Relaxed surfaces of CsSc4IrFeTe2 (P4/mmm)

Miller indices refer to the conventional cell with roughly a = 4.5 Å, c = 11.7 Å. A slab's termination, or an adsorbate's site, needn't be the most stable one. Unless it was free, the lattice is the bulk crystal's, which may come from another functional.

A (001) slab with Cs beyond the crystal's formula (Cs2FeIrSc4Te2, net moment 0.7 μB), relaxed in r2SCAN:
10
Lattice="4.5936 0 0 0 4.5936 0 0 0 27.8769" pbc="T T F"
Cs 0 0 8.498
Te 2.297 2.297 10.369
Sc 2.297 0 12.415
Sc 0 2.297 12.415
Ir 0 0 13.938
Fe 2.297 2.297 13.938
Sc 2.297 0 15.462
Sc 0 2.297 15.462
Te 2.297 2.297 17.508
Cs 0 0 19.379
